Relaxed point defects in MgCu5 (R32)

Each is one defect in a periodic cell, named by the atoms that it adds and removes. Nearby atoms may have rearranged, and its site needn't be the most stable one. Unless it was free, the lattice is the bulk crystal's, which may come from another functional.

One interstitial H atom (Cu30HMg6), relaxed in r2SCAN with the lattice free:
37
Lattice="6.7642 3.9252 -0.0155 -13.5139 -0.0252 0.0219 4.4958 2.607 8.4821" pbc="T T T"
Mg -4.495 -0.001 0.018
Mg -0.001 0.008 0.018
Cu -2.242 1.315 0.05
Cu 2.258 1.311 0.044
Mg -2.236 3.909 0.013
Cu -6.746 1.301 0.067
Cu -9.707 1.311 2.144
Cu -5.223 1.359 2.135
Cu -7.518 2.596 2.137
Cu -3.036 2.622 2.149
Cu 1.448 2.616 2.128
Cu -5.218 3.872 2.135
Cu -0.711 3.884 2.136
Cu 3.857 3.954 2.075
Cu -0.709 1.36 2.151
H 3.095 2.768 3.113
Cu -6.767 3.885 4.216
Cu -2.244 3.899 4.233
Cu 2.245 3.923 4.231
Mg -2.248 1.308 4.278
Cu -9.003 2.584 4.332
Cu -4.507 2.579 4.306
Cu 0 2.606 4.312
Mg -4.526 5.155 4.294
Mg 0.004 5.211 4.254
Cu -7.497 2.635 6.388
Cu -2.976 2.649 6.394
Cu 1.536 2.649 6.384
Cu -5.31 3.881 6.394
Cu -0.794 3.906 6.382
Cu 3.717 3.93 6.388
Cu -2.976 5.169 6.386
Cu 1.531 5.172 6.373
Cu 6.041 5.189 6.373
Cu -4.502 5.194 8.454
Cu -0.001 5.215 8.451
Cu 4.516 5.222 8.461

One interstitial F atom (Cu60FMg12), relaxed in r2SCAN with the lattice free:
73
Lattice="4.5405 7.8643 0 4.5405 -7.8643 0 0 -15.7286 -12.7454" pbc="T T T"
Mg 2.291 -19.619 -12.739
Mg 4.541 -15.731 -12.714
Mg 9.033 -15.735 -12.739
Mg 2.298 -11.839 -12.739
F 4.541 -15.731 -10.79
Cu 3.514 -17.461 -10.695
Cu 6.552 -15.755 -10.695
Cu 3.556 -13.977 -10.695
Cu 5.988 -13.086 -10.63
Cu 1.398 -13.023 -10.59
Cu 8.308 -11.942 -10.59
Cu 3.807 -11.697 -10.603
Cu 5.954 -10.519 -10.603
Cu 1.567 -10.442 -10.63
Cu 3.86 -9.248 -10.603
Cu 6.067 -7.935 -10.63
Cu 3.916 -6.499 -10.59
Cu 4.532 -13.118 -8.452
Cu 2.278 -11.793 -8.514
Cu 6.802 -11.795 -8.514
Cu 2.267 -9.166 -8.452
Cu 6.822 -9.18 -8.452
Cu 4.542 -7.876 -8.514
Mg 6.788 -6.558 -8.486
Mg 2.28 -6.535 -8.486
Mg 4.554 -2.642 -8.486
Mg 4.541 -10.488 -8.415
Cu 4.541 -5.245 -8.397
Cu 4.541 -15.731 -8.327
Cu 1.545 -10.525 -6.361
Cu 6.006 -7.875 -6.361
Cu 3.808 -6.604 -6.358
Cu 1.53 -5.199 -6.361
Cu 6.083 -5.2 -6.358
Cu 3.73 -3.932 -6.358
Cu 3.73 -11.808 -6.346
Cu 6.089 -10.53 -6.346
Cu 3.803 -9.126 -6.346
Cu 1.485 -7.856 -6.333
Cu 8.329 -6.586 -6.333
Cu 3.807 -1.294 -6.333
Cu 4.541 -10.488 -4.298
Cu 2.272 -6.555 -4.278
Cu 6.809 -6.555 -4.278
Mg 4.541 -5.245 -4.253
Cu 4.54 -2.625 -4.278
Cu 4.543 -7.865 -4.212
Cu 2.27 -3.937 -4.212
Cu 6.808 -3.933 -4.212
Mg 2.272 -1.311 -4.228
Mg 6.808 -1.313 -4.228
Cu 4.541 -0.002 -4.192
Mg 4.542 2.617 -4.228
Cu 3.829 -9.212 -2.144
Cu 6.057 -7.816 -2.134
Cu 3.745 -6.562 -2.143
Cu 1.556 -5.273 -2.134
Cu 6.079 -5.276 -2.143
Cu 3.798 -3.898 -2.143
Cu 8.332 -3.878 -2.144
Cu 1.461 -2.645 -2.144
Cu 6.008 -2.646 -2.134
Cu 3.817 -1.352 -2.111
Cu 6.071 0.046 -2.111
Cu 3.733 1.299 -2.111
Cu 4.541 -5.245 -0.063
Cu 6.817 -1.358 -0.098
Cu 2.228 -1.296 -0.098
Cu 4.576 2.647 -0.098
Cu 4.583 -2.665 -0.008
Cu 2.214 1.292 -0.008
Cu 6.825 1.366 -0.008
Cu 4.541 5.241 -0.013

One interstitial N atom (Cu60Mg12N), relaxed in r2SCAN with the lattice free:
73
Lattice="4.5277 7.8213 0.0075 4.5186 -7.8161 -0.0068 -0.0101 -15.649 -12.7574" pbc="T T T"
Cu 4.482 -18.272 -12.753
Cu 2.256 -14.368 -12.719
Cu 6.779 -14.365 -12.727
N 3.071 -10.35 -11.648
Cu 3.781 -19.587 -10.632
Cu 5.929 -18.201 -10.626
Cu 3.708 -16.941 -10.633
Cu 1.534 -15.684 -10.629
Cu 6.01 -15.642 -10.62
Cu 3.785 -14.322 -10.639
Cu 8.305 -14.266 -10.628
Cu 1.44 -13.07 -10.629
Cu 5.986 -13.051 -10.634
Cu 3.808 -11.842 -10.602
Cu 6.09 -10.395 -10.618
Cu 3.741 -8.975 -10.503
Cu 6.768 -11.735 -8.552
Cu 4.517 -15.642 -8.544
Mg 2.265 -14.336 -8.509
Cu 4.513 -13.031 -8.477
Cu 2.241 -11.733 -8.528
Mg 4.524 -10.427 -8.482
Mg 9.016 -10.421 -8.489
Cu 6.768 -9.118 -8.46
Cu 4.533 -7.804 -8.503
Mg 2.268 -6.525 -8.496
Cu 4.525 -5.207 -8.452
Cu 2.236 -9.125 -8.421
Cu 3.789 -14.377 -6.391
Cu 6.044 -12.992 -6.392
Cu 3.712 -11.735 -6.388
Cu 6.054 -10.464 -6.381
Cu 3.788 -9.086 -6.374
Cu 8.304 -9.077 -6.378
Cu 1.448 -7.815 -6.37
Cu 5.98 -7.809 -6.369
Cu 3.787 -6.557 -6.369
Cu 6.05 -5.179 -6.377
Cu 3.709 -3.919 -6.377
Cu 6.047 -2.653 -6.377
Cu 4.526 -10.434 -4.306
Mg 2.259 -9.126 -4.269
Cu 2.26 -6.519 -4.298
Cu 6.787 -6.521 -4.302
Mg 0.005 -5.229 -4.272
Mg 4.523 -5.217 -4.259
Cu 4.522 -2.613 -4.311
Cu 4.524 -7.82 -4.219
Cu 2.265 -3.914 -4.221
Cu 6.79 -3.916 -4.226
Mg 2.265 -1.309 -4.247
Cu 4.526 -0.004 -4.205
Cu 3.81 -9.169 -2.174
Cu 6.051 -5.268 -2.156
Cu 8.322 -3.888 -2.169
Cu 5.972 -2.634 -2.178
Cu 3.722 -6.524 -2.131
Cu 1.529 -5.26 -2.144
Cu 3.798 -3.886 -2.135
Cu 1.476 -2.631 -2.137
Cu 3.807 -1.353 -2.14
Cu 1.538 0.026 -2.125
Cu 6.065 0.034 -2.136
Cu 3.718 1.303 -2.132
Mg 6.764 -3.969 -0.06
Cu 2.27 -1.324 -0.054
Cu 6.749 -1.277 -0.145
Cu 4.546 2.562 -0.058
Cu 4.526 -5.228 -0.047
Mg 2.283 -3.942 -0.006
Mg 0.013 -0.003 -0.001
Mg 4.516 -0.014 -0.013
Cu 4.625 5.189 -0.043

One interstitial O atom (Cu60Mg12O), relaxed in r2SCAN with the lattice free:
73
Lattice="4.5129 7.8106 0.0056 4.5398 -7.8261 -0.0121 0.036 -15.6511 -12.7741" pbc="T T T"
Cu 4.552 -18.265 -12.772
Cu 6.842 -14.372 -12.743
Cu 2.318 -14.35 -12.727
O 3.082 -10.428 -11.694
Cu 6.045 -13.073 -10.656
Cu 5.932 -18.214 -10.593
Cu 3.758 -16.953 -10.649
Cu 1.578 -15.703 -10.644
Cu 6.064 -15.67 -10.641
Cu 3.829 -14.362 -10.648
Cu 8.351 -14.296 -10.65
Cu 1.48 -13.077 -10.639
Cu 3.871 -11.929 -10.57
Cu 8.349 -11.799 -10.641
Cu 6.119 -10.422 -10.634
Cu 3.782 -8.964 -10.512
Cu 6.807 -11.754 -8.562
Cu 4.567 -15.657 -8.549
Mg 2.311 -14.341 -8.521
Cu 4.566 -13.052 -8.465
Cu 2.28 -11.735 -8.532
Mg 4.558 -10.439 -8.493
Mg 9.048 -10.449 -8.487
Cu 6.808 -9.137 -8.473
Cu 4.566 -7.819 -8.51
Mg 2.297 -6.536 -8.504
Cu 4.554 -5.226 -8.462
Cu 2.271 -9.139 -8.436
Cu 3.83 -14.391 -6.394
Cu 3.754 -11.746 -6.391
Cu 6.095 -10.484 -6.392
Cu 3.82 -9.1 -6.38
Cu 1.479 -7.825 -6.38
Cu 6.011 -7.829 -6.385
Cu 3.817 -6.573 -6.379
Cu 1.552 -5.187 -6.387
Cu 6.077 -5.199 -6.385
Cu 3.733 -3.937 -6.382
Cu 6.067 -2.67 -6.378
Cu 3.803 -1.276 -6.374
Cu 4.562 -10.438 -4.317
Mg 2.294 -9.127 -4.274
Cu 2.289 -6.519 -4.305
Cu 6.814 -6.53 -4.309
Mg 0.03 -5.223 -4.273
Mg 4.549 -5.222 -4.267
Cu 4.54 -2.617 -4.313
Mg 2.279 -1.306 -4.256
Cu 4.559 -7.825 -4.225
Cu 2.286 -3.914 -4.225
Cu 6.816 -3.928 -4.236
Cu 4.54 -0.012 -4.212
Cu 3.843 -9.173 -2.175
Cu 6.074 -5.279 -2.158
Cu 8.342 -3.901 -2.173
Cu 1.497 -2.629 -2.155
Cu 5.994 -2.644 -2.178
Cu 6.068 0.031 -2.157
Cu 3.751 -6.525 -2.14
Cu 1.553 -5.261 -2.145
Cu 3.817 -3.891 -2.144
Cu 3.817 -1.362 -2.143
Cu 1.552 0.03 -2.13
Cu 3.727 1.297 -2.141
Cu 6.739 -1.233 -0.17
Mg 6.79 -3.962 -0.063
Cu 4.557 2.568 -0.06
Cu 4.676 5.189 -0.071
Cu 4.555 -5.215 -0.05
Mg 2.311 -3.938 -0.011
Cu 2.282 -1.311 -0.046
Mg 0.031 0.022 -0.008
Mg 4.52 -0.006 -0.018

One interstitial B atom (BCu60Mg12), relaxed in r2SCAN with the lattice free:
73
Lattice="-4.4885 -7.8355 -0.0714 -9.007 0.0173 -0.0263 13.4586 7.7238 -12.683" pbc="T T T"
Cu 6.659 1.168 -12.75
Mg 2.215 3.809 -12.722
Cu 8.921 5.091 -12.697
Mg 8.919 7.677 -12.676
Cu 2.159 1.149 -12.64
Mg 4.37 7.686 -12.633
Cu 3.537 5.927 -10.896
Cu 8.19 1.457 -10.681
Cu 5.943 5.089 -10.655
Cu 3.556 -1.371 -10.612
Cu 6.083 -0.183 -10.64
Cu 3.731 1.13 -10.632
Cu 1.378 2.539 -10.624
Cu 5.886 2.486 -10.61
Cu 3.696 3.565 -10.57
Cu 8.182 3.876 -10.567
Cu 10.313 5.128 -10.605
Cu 1.218 -0.218 -10.488
B -0.959 -0.323 -9.841
Mg -0.002 -2.545 -8.603
Mg 4.491 -2.605 -8.487
Cu -2.221 -1.304 -8.466
Cu 4.516 -0.017 -8.53
Mg -2.242 1.317 -8.495
Mg 2.297 1.323 -8.515
Cu 2.231 3.931 -8.52
Cu 6.72 3.918 -8.496
Cu 2.268 -1.295 -8.399
Cu 4.522 2.622 -8.403
Cu 0.004 2.657 -8.437
Cu 0.082 0.101 -8.229
Cu -5.294 -3.925 -6.418
Cu -0.781 -3.907 -6.444
Cu -2.96 -2.655 -6.417
Cu 1.525 -2.659 -6.401
Cu -5.21 -1.259 -6.377
Cu -3.039 -0.005 -6.375
Cu 3.801 1.258 -6.36
Cu 1.523 2.631 -6.355
Cu -2.975 2.651 -6.362
Cu -0.698 -1.283 -6.332
Cu 1.525 0.043 -6.284
Cu -0.757 1.299 -6.279
Mg -4.488 -5.229 -4.267
Mg 0 -5.245 -4.311
Cu -6.75 -3.931 -4.279
Cu -2.253 -3.937 -4.28
Cu -4.509 -2.625 -4.341
Cu -0.001 -2.64 -4.311
Mg -6.761 -1.316 -4.258
Mg -2.262 -1.321 -4.258
Cu -2.27 1.297 -4.262
Cu -4.515 -0.003 -4.218
Cu 0 -0.009 -4.182
Cu 2.253 1.29 -4.218
Cu -7.497 -5.273 -2.194
Cu -2.962 -5.3 -2.152
Cu -5.238 -3.896 -2.181
Cu -0.75 -3.933 -2.201
Cu -7.528 -2.658 -2.197
Cu -3.069 -2.682 -2.188
Cu -0.716 -1.375 -2.151
Cu -5.237 -1.366 -2.144
Cu -7.505 0.019 -2.092
Cu -3.012 0.028 -2.146
Cu -5.317 1.287 -2.112
Cu -0.817 1.271 -2.092
Cu -8.955 -2.714 -0.173
Cu -2.327 -1.353 -0.182
Cu -9.024 -5.278 -0.1
Cu -4.48 -5.243 -0.131
Mg -6.73 -3.98 -0.052
Cu -6.803 -1.33 -0.042
